Relaxed structures: Nb3Ir on amorphous ZrO2

The learned potential PET-MAD made the oxide and the electrode by melting and quenching. DFT then relaxed the atoms toward forces of 0.1 eV/Å.

A periodic stack of oxide and electrode (Ir18Nb53O84Zr42), relaxed in r2SCAN:
197
Lattice="10.5 0 0 0 10.5 0 0 0 26.0587" pbc="T T T"
O 6.546 5.308 0.055
O 3.08 7.321 0.181
Zr 0.892 6.11 0.303
Zr 9.14 9.395 0.7
Zr 9.851 2.434 0.887
O 7.791 7.709 0.899
O 3.329 0.47 1.05
Zr 6.648 1.143 1.078
O 0.266 4.33 1.111
O 5.118 2.715 1.164
O 0.007 7.813 1.235
O 0.022 0.427 1.352
O 7.889 2.87 1.506
O 5.042 8.603 1.531
O 4.758 5.72 1.84
O 2.505 2.792 1.91
O 7.597 10.002 1.923
Zr 6.699 4.589 1.966
O 1.876 6.063 2.138
O 2.295 8.879 2.191
Zr 1.776 0.309 2.386
Zr 3.664 7.339 2.582
Zr 6.862 8.111 2.623
O 10.372 2.603 3.042
O 7.457 6.103 2.969
O 5.748 1.048 3.107
Zr 1.175 4.201 3.095
Zr 4.212 2.546 3.166
Zr 0.653 7.73 3.24
O 5.741 3.924 3.591
O 8.757 8.153 3.746
O 0.01 5.77 3.835
O 5.251 7.767 3.924
O 2.691 1.162 3.993
O 0.717 9.715 4.026
O 2.977 4.056 4.147
O 2.39 7.349 4.226
O 8.395 0.72 4.395
O 8.363 4.147 4.649
Zr 8.735 6.223 4.854
Zr 9.422 2.443 5.037
Zr 6.192 0.752 5.082
O 4.815 2.414 5.291
Zr 9.264 9.608 5.251
O 0.73 3.502 5.524
O 4.397 10.187 5.452
Zr 6.36 4.006 5.617
O 10.383 7.664 5.621
Zr 2.172 0.015 5.705
O 6.974 9.424 5.74
O 6.819 6.012 5.774
O 7.404 2.253 6.047
Zr 4.862 8.277 5.957
O 0.089 0.583 6.065
Zr 2.986 3.47 6.086
O 3.891 6.487 6.153
Zr 1.789 6.739 6.164
O 2.568 8.676 6.477
O 2.584 1.686 6.826
O 4.756 4.25 7.091
O 2.099 4.921 7.279
Nb 10.421 4.257 7.428
Nb 7.506 6.284 7.725
Nb 9.838 7.309 7.752
Nb 7.503 9.459 7.808
Nb 10.098 0.239 8.111
Nb 7.909 2.334 8.072
Nb 4.058 6.038 8.141
Nb 2.026 8.688 8.523
Ir 5.294 8.368 8.639
Nb 2.224 1.428 8.819
Nb 5.76 3.714 8.843
Ir 6.107 0.681 9.061
Nb 1.449 5.557 9.355
Nb 8.804 4.849 9.739
Nb 10.419 2.532 9.812
Ir 3.73 10.18 9.799
Ir 8.317 8.049 9.959
Nb 6.197 6.471 10.096
Nb 8.427 0.306 10.431
Ir 4.1 2.307 10.387
Nb 3.906 4.858 10.725
Nb 0.861 10.155 10.751
Nb 0.224 7.291 10.894
Nb 3.316 7.773 10.891
Nb 6.13 1.349 11.637
Nb 6.773 4.062 11.627
Nb 6.022 9.081 11.687
Nb 1.817 2.8 11.775
Ir 0.153 4.826 11.924
Nb 3.244 0.101 12.325
Nb 8.079 6.239 12.276
Nb 9.009 2.684 12.38
Nb 9.26 8.821 12.405
Ir 5.322 6.324 12.588
Nb 2.373 5.844 12.829
Nb 4.313 3.336 13.123
Ir 1.507 8.598 13.108
Nb 0.35 0.784 13.23
Nb 7.87 0.242 13.5
Nb 4.136 8.112 13.884
Ir 6.727 2.696 14.12
Nb 10.396 6.759 14.07
Nb 5.064 0.439 14.215
Ir 2.707 1.848 14.429
Nb 7.132 8.125 14.379
Nb 0.579 3.473 14.533
Nb 8.637 4.611 14.654
Nb 5.987 5.199 14.867
Ir 2.963 4.572 15.079
Ir 8.991 1.927 15.332
Nb 2.374 9.869 15.257
Nb 9.7 9.631 15.367
Ir 2.254 7.114 15.496
Ir 4.705 2.724 16.114
Ir 8.899 7.299 16.113
Nb 6.837 0.67 16.241
Ir 0.757 1.194 16.193
Ir 5.291 9.111 16.174
Nb 0.656 5.42 16.633
Ir 5.97 6.752 17.025
Nb 7.076 3.172 17.074
Nb 2.42 2.893 17.246
Nb 3.935 5.46 17.37
Nb 8.244 5.397 17.471
Nb 3.328 8.2 17.471
Nb 10.026 3.231 17.611
Nb 4.356 0.59 17.691
Nb 0.513 8.076 17.831
Nb 7.692 8.834 17.804
Nb 8.868 0.677 18.04
Nb 1.654 10.477 18.153
O 6.432 3.284 19.04
O 2.851 2.71 19.337
O 4.271 5.22 19.436
O 4.96 0.821 19.649
O 8.112 5.457 19.56
Zr 6.169 6.415 19.712
O 6.843 8.455 19.683
O 0.656 7.412 19.841
O 8.045 1.331 19.903
O 10.144 3.371 19.864
Zr 10.26 5.585 19.901
O 1.219 0.548 20.107
Zr 4.731 3.21 20.145
Zr 8.011 3.35 20.327
Zr 2.841 6.685 20.259
O 1.643 5.01 20.376
Zr 6.785 10.357 20.543
Zr 0.225 9.299 20.573
Zr 3.308 10.419 20.752
Zr 1.558 2.942 20.902
O 4.772 7.314 20.929
O 8.768 9.579 20.988
O 6.249 4.657 21.178
O 2.269 8.777 21.426
O 3.402 3.737 21.674
O 5.679 2.245 21.839
O 9.709 5.589 21.815
O 5.035 9.967 21.961
O 2.474 1.218 22.145
O 8.407 3.146 22.422
O 2.892 6.45 22.416
O 10.451 8.285 22.495
O 7.296 0.251 22.906
O 1.036 3.578 22.887
Zr 5.048 7.616 22.941
O 7.119 7.812 23.031
Zr 8.653 9.171 22.975
Zr 6.175 4.016 23.137
O 10.014 0.49 23.305
Zr 2.79 4.59 23.426
Zr 1.713 7.9 23.382
Zr 5.238 1.045 23.535
Zr 9.732 4.796 23.612
O 7.666 5.234 23.749
O 4.852 5.55 23.692
Zr 8.505 1.748 23.923
O 3.652 8.621 23.886
Zr 1.474 0.778 23.958
O 4.228 2.988 24.093
O 1.231 6.019 24.246
O 6.621 2.375 24.395
O 3.497 0.647 24.622
O 1.391 9.436 24.7
O 8.834 8.704 24.926
O 9.515 3.16 24.968
Zr 7.604 6.869 25.09
O 5.563 7.594 25.111
O 9.518 6.036 25.308
O 1.367 2.005 25.519
O 5.716 0.12 25.606
O 2.963 4.572 25.608
O 8.49 0.887 25.943
Zr 4.549 5.925 25.895
Zr 4.008 9.321 25.936
Zr 3.336 2.396 26.033

A periodic stack of oxide and electrode (Ir18Nb53O84Zr42), relaxed in r2SCAN:
197
Lattice="10.5 0 0 0 10.5 0 0 0 26.1306" pbc="T T T"
Zr 6.991 5.947 0.149
O 8.426 7.821 0.062
O 8.11 10.414 0.135
Zr 6.971 1.576 0.187
O 2.933 8.576 0.325
Zr 2.217 2.759 0.371
Zr 9.507 3.882 0.525
O 2.936 0.903 0.716
O 0.399 5.435 0.943
O 3.338 5.859 1.323
O 0.404 7.972 1.386
O 7.89 3.073 1.512
Zr 9.252 9.355 1.468
O 0.441 2.735 1.595
O 0.43 0.028 1.694
O 8.574 5.459 1.692
O 6.019 1.318 2.03
O 3.365 3.222 2.018
O 6.101 5.442 2.015
Zr 2.037 9.366 1.957
O 3.971 9.816 2.496
Zr 4.098 1.364 2.609
Zr 10.329 6.334 2.723
O 8.743 0.303 2.806
Zr 4.319 5.05 2.841
O 8.774 7.914 2.825
Zr 0.015 1.488 3.192
Zr 7.559 4.382 3.194
O 6.319 9.386 3.546
O 2.056 0.884 3.635
O 5.792 3.464 3.687
O 2.157 8.464 3.781
Zr 7.034 0.901 3.964
O 8.579 2.457 4.02
O 1.439 5.893 3.986
O 4.504 6.843 3.973
O 9.298 5.158 4.094
Zr 4.429 8.828 4.189
O 4.879 1.078 4.468
Zr 7.682 8.279 4.486
O 0.511 2.967 4.696
O 7.153 6.289 4.726
O 3.843 4.476 4.895
O 10.048 7.789 5.07
O 10.493 0.573 5.337
O 8.102 10.125 5.268
Zr 1.807 4.284 5.456
Zr 1.537 7.498 5.483
Zr 4.989 2.852 5.731
Zr 2.012 0.577 5.805
O 3.419 9.577 5.779
O 6.946 1.87 5.892
Zr 9.275 2.257 5.958
Zr 8.992 6.02 6
Zr 5.226 6.125 5.954
O 5.703 8.204 6.021
O 2.879 2.42 6.144
O 6.278 4.407 6.164
O 0.495 5.656 6.367
O 3.065 6.477 6.444
O 8.246 7.916 6.561
O 8.938 4.065 6.74
O 1.132 9.303 6.83
Zr 9.564 9.521 6.751
O 8.809 0.874 7.447
Nb 4.758 9.622 7.459
Nb 6.599 1.134 7.811
Nb 7.258 4.406 8.05
Nb 6.936 7.877 8.089
Nb 2.507 3.065 8.216
Nb 0.128 4.494 8.214
Nb 2.92 5.893 8.404
Ir 5.214 3.069 8.747
Ir 5.444 6.073 8.914
Nb 1.533 9.583 9.055
Ir 0.664 6.849 9.203
Nb 9.258 0.832 9.464
Nb 4.205 0.762 9.641
Ir 9.235 8.697 9.634
Ir 6.754 9.888 9.702
Nb 4.384 8.379 9.78
Nb 8.733 6.101 9.944
Ir 8.977 3.371 9.995
Nb 1.325 1.683 10.267
Ir 3.489 3.508 10.715
Ir 6.487 4.601 10.818
Nb 6.793 2.002 10.88
Nb 1.065 4.497 10.897
Nb 4.19 5.867 11.285
Nb 6.887 7.565 11.258
Nb 1.747 7.242 11.436
Nb 0.206 9.75 11.69
Nb 2.852 9.788 11.717
Ir 8.25 10.066 11.941
Nb 9.687 2.005 12.21
Nb 5.697 10.169 12.191
Nb 3.991 1.575 12.476
Nb 8.413 4.506 12.572
Nb 9.456 7.409 12.652
Ir 4.517 8.013 12.811
Nb 5.391 3.684 13.11
Nb 2.079 3.303 13.163
Ir 1.268 0.89 13.404
Ir 7.452 1.803 13.504
Nb 6.332 6.086 13.719
Nb 3.345 5.867 13.904
Nb 0.556 5.729 14.048
Nb 1.597 8.502 14.186
Nb 7.386 8.422 14.309
Nb 9.447 10.302 14.433
Ir 3.684 10.32 14.572
Nb 9.827 3.137 14.976
Ir 8.724 5.688 15.087
Nb 6.062 0.584 15.324
Nb 4.09 2.526 15.309
Nb 4.782 8.105 15.448
Nb 6.944 3.809 15.516
Ir 1.855 4.093 15.669
Nb 1.757 1.094 15.932
Nb 10.06 7.955 15.927
Nb 4.667 5.158 16.16
Nb 2.39 6.662 16.375
Nb 8.36 1.588 16.66
Nb 7.671 9.411 16.972
Nb 7.551 6.778 17.195
Ir 10.347 10.428 17.204
Nb 0.208 5.504 17.343
Ir 0.33 2.718 17.469
Nb 4.227 10.417 17.514
Nb 5.711 2.382 17.69
Nb 1.872 9.004 17.726
Nb 2.998 3.486 17.902
Nb 8.497 4.137 17.892
Ir 4.723 7.793 18.044
Nb 5.584 5.115 18.514
O 8.144 8.185 18.868
Nb 1.27 1.127 19.146
O 4.903 1.051 19.058
O 0.713 5.84 19.364
Zr 2.842 6.47 19.515
Zr 10.02 7.632 19.58
O 1.616 8.282 19.649
O 6.102 3.407 19.679
O 3.601 4.565 19.749
O 8.852 3.652 19.897
Zr 6.438 8.486 19.972
Zr 4.191 2.647 20.379
Zr 3.235 9.459 20.487
O 0.217 0.902 20.797
O 2.884 1.044 20.766
Zr 10.468 4.575 20.853
O 9.164 6.206 20.866
O 7.617 10.11 20.914
Zr 7.396 3.233 21.274
O 3.535 7.425 21.321
O 5.135 9.597 21.255
O 6.565 7.161 21.487
O 10.17 8.541 21.486
O 5.688 2.046 21.825
Zr 9.396 10.303 21.934
O 1.38 5.761 22.052
O 1.981 9.616 22.179
O 0.882 3.152 22.34
O 8.235 1.707 22.363
Zr 6.399 0.264 22.488
Zr 1.851 1.163 22.53
O 3.494 3.319 22.464
O 9.039 4.215 22.458
O 6.533 4.54 22.576
Zr 8.128 6.146 22.716
Zr 4.919 7.424 22.84
Zr 1.253 7.821 23.041
O 0.024 0.817 23.44
Zr 2.108 4.488 23.511
O 9.829 6.816 23.508
O 7.953 9.837 23.539
Zr 9.677 2.627 23.662
O 5.409 9.366 23.731
O 4.171 5.738 23.753
Zr 5.172 3.585 23.854
O 6.891 7.067 24.042
O 3.299 8.179 24.011
O 2.997 0.92 24.121
O 6.036 1.845 24.47
O 1.681 6.178 24.728
O 0.564 8.591 24.683
O 0.703 3.409 24.997
O 3.348 3.695 25.136
Zr 6.986 8.968 25.141
Zr 3.829 9.95 25.165
O 8.662 2.451 25.336
O 8.796 5.28 25.261
O 6.05 4.439 25.476
Zr 10.3 6.872 25.549
Zr 3.553 6.703 25.714
O 5.493 7.409 26.023
O 5.609 10.289 26.029

A periodic stack of oxide and electrode (Ir18Nb53O84Zr42), relaxed in r2SCAN:
197
Lattice="10.5 0 0 0 10.5 0 0 0 26.2247" pbc="T T T"
Zr 4.572 0.703 0.033
O 2.973 2.383 0.055
Zr 7.777 2.51 0.212
O 5.682 2.546 0.415
O 9.468 3.72 0.372
Zr 4.268 4.25 0.364
O 5.861 5.528 0.641
O 1.616 8.201 0.6
Zr 7.633 9.566 0.578
O 2.735 5.503 0.831
O 0.873 0.951 0.907
O 8.642 0.844 1.008
O 3.235 10.265 1.194
O 9.77 9.121 1.424
O 6.006 0.245 1.563
O 1.14 3.368 1.845
O 8.244 6.039 1.805
O 4.782 8.201 2.049
O 7.532 3.206 2.09
Zr 2.667 1.648 2.171
Zr 6.217 6.738 2.238
O 0.214 5.897 2.258
Zr 2.588 8.644 2.348
O 3.89 3.59 2.357
O 7.34 8.5 2.414
Zr 10.088 0.427 2.557
Zr 9.465 4.136 2.598
Zr 5.699 2.196 2.683
Zr 9.588 7.568 2.757
Zr 2.161 4.876 2.949
O 1.608 10.462 3.14
O 2.88 6.751 3.173
Zr 5.528 9.689 3.319
O 4.236 0.834 3.526
O 9.814 2.186 3.518
O 0.879 8.147 3.743
O 6.874 0.808 3.841
O 5.966 6.293 4.106
O 8.348 4.565 4.242
O 9.305 9.899 4.165
O 2.303 2.317 4.274
O 0.462 4.454 4.282
O 3.656 8.98 4.272
O 5.58 3.167 4.544
O 9.061 7.355 4.767
O 3.056 5.055 4.92
Zr 2.703 0.208 5.024
Zr 2.826 7.119 5.23
O 6.405 9.119 5.151
Zr 0.454 2.54 5.316
Zr 7.778 0.082 5.473
O 0.731 0.547 5.634
Zr 9.722 5.593 5.645
Zr 7.129 3.789 5.718
Zr 0.085 8.838 5.68
Zr 3.825 3.375 5.811
Zr 6.433 7.223 5.847
O 0.952 6.713 6.115
O 3.796 1.261 6.329
O 2.13 9.011 6.347
O 7.546 1.881 6.381
O 9.47 3.628 6.424
O 4.481 7.169 6.4
O 7.698 5.699 6.465
O 1.836 3.282 6.599
O 5.408 4.314 6.825
O 9.117 9.682 6.82
Nb 3.99 1.208 8.332
Nb 0.617 6.422 8.256
Nb 7.13 1.67 8.405
Nb 9.725 4.085 8.443
Nb 7.511 6.462 8.48
Nb 4.589 7.221 8.477
Nb 1.999 8.935 8.532
Nb 1.952 3.317 8.566
Nb 9.257 8.742 8.595
Nb 6.006 9.726 8.625
Nb 4.972 3.823 8.764
Ir 3.124 5.563 9.776
Nb 10.392 1.635 9.978
Ir 2.259 0.445 10.099
Ir 8.128 0.471 10.338
Nb 7.659 3.636 10.284
Nb 8.998 6.433 10.54
Ir 1.208 7.558 10.544
Nb 7.037 8.573 10.639
Nb 5.4 1.26 10.732
Nb 3.96 8.778 10.731
Nb 0.461 4.532 10.895
Nb 5.901 6.195 11.028
Nb 2.797 2.963 11.112
Ir 5.098 3.837 11.463
Nb 9.971 9.36 11.524
Nb 2.996 5.931 12.353
Ir 3.91 0.265 12.533
Nb 1.052 1.26 12.525
Nb 8.934 2.079 12.683
Ir 10.399 6.669 12.747
Nb 6.915 10.332 12.916
Nb 8.278 4.871 12.957
Nb 1.938 8.771 12.951
Nb 7.859 7.54 13.179
Nb 6.242 2.519 13.365
Nb 5.048 8.056 13.416
Nb 0.704 4.096 13.558
Ir 5.649 5.224 13.667
Nb 3.317 2.884 13.869
Ir 9.596 10.179 13.97
Ir 2.21 0.253 14.653
Ir 1.612 6.665 14.732
Nb 4.859 0.418 15.019
Nb 9.564 6.308 15.428
Nb 0.198 1.738 15.469
Nb 8.317 3.8 15.485
Nb 3.65 5.208 15.451
Nb 3.434 8.284 15.547
Nb 7.703 1.232 15.563
Nb 7.696 9.017 15.631
Nb 6.442 6.511 15.72
Nb 0.361 8.944 15.808
Ir 5.566 3.283 15.91
Ir 1.078 4.223 16.067
Ir 2.929 2.128 16.53
Ir 5.43 9.249 17.073
Nb 1.667 6.756 17.432
Nb 2.387 10.118 17.371
Ir 8.152 5.92 17.649
Ir 9.882 0.375 17.697
Nb 5.043 1.472 17.691
Ir 4.358 6.863 17.658
Nb 8.421 2.712 18.026
Nb 3.132 4.272 18.081
Nb 5.763 4.604 18.148
Nb 9.619 8.049 18.06
Nb 7.515 10.23 18.202
Nb 1.02 2.18 18.347
Nb 10.247 4.592 18.297
Nb 6.618 7.422 19.045
O 1.999 5.749 19.28
O 2.533 9.719 19.449
O 7.021 3.326 19.485
O 4.742 1.071 19.719
Zr 4.557 9.538 19.788
O 4.334 4.251 19.871
O 10.392 8.53 19.999
O 6.841 9.567 20.065
O 1.422 1.809 20.324
Zr 3.814 6.217 20.352
Zr 0.834 10.323 20.387
Zr 7.932 4.886 20.482
O 10.001 5.034 20.537
Zr 5.454 2.654 20.676
Zr 0.696 6.721 20.657
O 5.137 7.779 20.794
O 7.469 6.854 21.01
Zr 8.529 8.765 20.989
Zr 0.623 3.412 21.31
O 2.418 7.662 21.4
O 1.805 5.105 21.724
O 9.52 10.446 21.701
O 6.701 4.114 21.994
O 6.446 1.405 22.142
O 4.202 10.222 22.108
O 9.815 7.446 22.205
O 9.544 2.774 22.329
O 4.228 2.918 22.325
O 4.506 5.727 22.296
O 1.67 10.269 22.3
Zr 6.07 6.941 22.645
O 1.83 2.799 22.923
O 7.478 8.89 22.874
Zr 3.001 1.166 23.052
Zr 2.797 8.523 23.192
Zr 3.007 4.577 23.296
Zr 5.934 10.226 23.343
Zr 9.295 1.103 23.36
Zr 6.123 3.002 23.62
O 4.879 8.309 23.56
O 7.571 6.39 23.898
O 2.788 6.589 24.15
Zr 9.184 7.855 24.067
O 4.784 1.329 24.216
O 0.911 8.261 24.338
O 7.619 1.542 24.417
O 4.584 4.147 24.594
O 0.312 1.407 24.687
O 2.701 10.259 24.683
O 1.559 4.448 24.934
O 9.371 9.768 24.876
O 7.321 4.002 25.019
O 9.91 6.302 25.299
O 6.15 9.981 25.4
Zr 1.458 6.477 25.642
Zr 0.837 9.918 25.676
Zr 7.988 5.706 25.892
O 7.815 7.774 25.943
Zr 0.919 2.884 26.044

A periodic stack of oxide and electrode (Ir18Nb53O84Zr42), relaxed in r2SCAN:
197
Lattice="10.5 0 0 0 10.5 0 0 0 25.7752" pbc="T T T"
O 5.968 3.776 0.072
Zr 7.62 5.111 0.15
O 2.061 5.719 0.102
O 8.017 10.455 0.241
Zr 6.647 1.676 0.348
O 8.505 2.927 0.301
Zr 4.274 5.732 0.413
Zr 3.841 9.341 0.392
O 10.389 1.203 1.035
O 8.252 7.114 1.12
O 10.233 8.996 1.335
O 3.573 7.449 1.373
O 0.43 3.69 1.466
O 5.052 1.356 1.743
O 3.496 4.161 1.655
O 2.579 10.054 1.702
O 0.296 6.555 1.944
O 5.553 9.039 1.889
O 5.531 5.949 2.123
O 7.998 4.477 2.175
Zr 1.651 5.066 2.161
O 7.469 1.581 2.316
Zr 9.178 2.684 2.321
Zr 0.794 10.392 2.471
Zr 3.847 2.428 2.939
Zr 9.208 7.653 2.956
Zr 4.624 7.51 3.101
Zr 6.318 0.062 3.233
O 8.058 9.428 3.328
O 2.091 1.481 3.424
O 10.046 1.193 3.648
Zr 6.698 5.01 3.579
O 2.838 6.693 3.872
O 0.085 9.019 3.942
O 5.153 3.62 4.026
O 9.936 3.739 4.033
O 2.317 3.96 4.01
O 7.656 6.732 4.036
O 4.77 1.023 4.388
O 5.359 8.907 4.525
O 10.244 6.503 4.63
Zr 0.883 2.507 4.761
O 5.259 6.21 4.763
O 7.361 1.019 4.981
Zr 9.082 10.312 5.066
O 7.523 4.038 5.22
Zr 3.625 5.085 5.257
O 2.336 9.503 5.336
Zr 1.252 7.659 5.385
Zr 9.395 4.975 5.717
Zr 6.181 2.487 5.808
Zr 4.2 10.012 5.915
Zr 6.501 7.439 6.002
O 7.89 8.93 5.978
O 10.244 1.357 6.303
O 0.688 3.93 6.349
O 2.315 6.117 6.386
O 4.36 3.54 6.506
O 8.233 6.437 6.696
Nb 1.13 10.237 6.931
O 5.249 0.908 6.963
O 4.968 8.435 7.094
Nb 9.05 8.464 7.624
Nb 1.041 2.401 7.935
Nb 0.986 5.305 7.968
Nb 8.949 1.312 8.065
Nb 3.802 2.058 8.086
Nb 5.065 4.843 8.104
Nb 3.448 6.959 8.178
Ir 0.94 8.01 8.247
Ir 6.942 3.046 8.581
Nb 7.536 5.844 8.554
Nb 6.255 0.514 8.778
Ir 9.361 3.889 8.92
Nb 5.872 8.077 9.074
Nb 2.814 9.673 9.163
Nb 2.81 4.461 9.745
Nb 0.18 0.163 9.846
Ir 8.144 9.392 9.769
Nb 9.603 6.732 10.031
Ir 2.275 1.73 10.218
Nb 5.247 3.062 10.547
Ir 5.278 5.796 10.585
Nb 1.495 7.066 10.782
Nb 4.639 0.448 10.883
Nb 8.288 1.466 10.905
Nb 0.405 3.79 10.919
Nb 7.81 4.46 11.083
Nb 3.962 7.987 11.274
Ir 1.908 9.907 11.775
Nb 7.298 7.04 11.876
Nb 6.574 9.466 11.914
Nb 9.822 8.965 11.974
Ir 0.33 1.547 12.45
Nb 3.326 5.246 12.412
Nb 3.233 2.462 12.57
Ir 9.988 5.795 12.576
Nb 6.261 1.678 13.014
Ir 5.878 4.381 12.952
Nb 8.952 3.39 13.26
Nb 3.896 9.858 13.385
Ir 1.846 7.473 13.553
Nb 8.673 0.357 13.739
Nb 4.884 7.067 13.689
Nb 1.302 3.968 13.864
Nb 9.537 7.782 14.433
Nb 7.46 5.755 14.54
Nb 0.743 9.764 14.501
Nb 6.659 8.939 14.738
Nb 2.428 1.327 14.831
Nb 4.46 3.648 15.081
Ir 5.092 0.863 15.348
Ir 10.255 2.022 15.294
Nb 7.567 2.636 15.349
Nb 2.627 5.927 15.542
Nb 10.059 4.902 15.792
Nb 3.495 9.046 15.85
Nb 5.342 6.833 16.435
Ir 0.756 7.671 16.521
Nb 8.842 10.08 16.469
Ir 1.877 3.342 16.588
Ir 8.136 7.477 16.764
Ir 6.958 4.617 16.877
Nb 1.061 0.322 17.185
Ir 6.325 9.616 17.183
Nb 6.257 1.959 17.413
Nb 3.508 1.473 17.598
Nb 4.332 4.497 17.816
Nb 9.338 2.727 17.872
Nb 2.898 7.567 17.949
Nb 1.43 5.238 18.199
Nb 9.003 5.449 18.248
O 4.776 6.619 18.562
O 0.784 9.869 19.009
O 7.616 2.072 19.13
Zr 6.624 7.46 19.27
Zr 10.143 8.127 19.257
O 0.069 2.101 19.391
O 2.926 0.979 19.548
Zr 7.322 0.07 19.704
O 10.448 6.069 19.686
O 7.636 5.746 19.819
O 5.626 9.3 19.854
Zr 6.937 3.874 19.981
O 4.82 4.349 19.958
O 3.018 8.101 19.979
O 2.234 4.503 20.135
O 8.158 8.654 20.145
Zr 0.266 3.846 20.51
Zr 3.693 6.125 20.452
Zr 3.518 2.753 20.57
Zr 3.839 9.872 20.554
Zr 0.587 0.439 20.693
O 9.063 0.668 20.938
O 8.779 3.746 21.323
O 5.542 6.672 21.305
O 10.403 8.896 21.283
O 1.524 2.206 21.547
O 6.381 2.966 21.801
O 6.874 0.09 21.867
O 4.195 1.099 21.853
O 2.042 10.146 21.993
Zr 8.591 8.964 22.282
O 0.572 4.802 22.387
O 3.1 6.677 22.361
O 8.588 6.959 22.428
O 4.388 8.957 22.407
Zr 8.203 1.851 22.463
O 3.591 3.647 22.451
Zr 9.09 5.164 22.959
Zr 5.256 7.158 23.252
Zr 2.313 8.566 23.338
Zr 5.377 0.111 23.392
O 9.115 0.107 23.431
Zr 2.559 1.649 23.417
O 9.445 2.942 23.627
Zr 5.464 3.531 23.601
Zr 2.162 5.229 23.621
O 6.662 8.665 23.653
O 7.216 4.79 23.8
O 1.02 6.922 23.817
O 6.834 1.717 24.028
O 4.353 5.264 24.169
O 4.42 1.961 24.346
O 3.267 10.293 24.306
O 0.827 1.12 24.432
O 1.86 3.384 24.478
O 3.809 7.803 24.668
O 9.093 8.347 24.732
O 9.547 5.379 25.057
O 1.19 8.968 25.075
Zr 0.065 2.832 25.276
Zr 9.997 10.221 25.258
O 6.143 6.695 25.382
O 5.616 10.192 25.424
Zr 0.143 7.206 25.717
Zr 7.241 8.59 25.7
